Relaxed crystal structures

B (R-3m), relaxed in r2SCAN:
{"group": "R-3m", "cell": {"a": 4.899, "c": 12.514}, "sites": [["B", "18h", 0.1185, 0.8815, 0.8914], ["B", "18h", 0.1963, 0.8037, 0.0243]]}
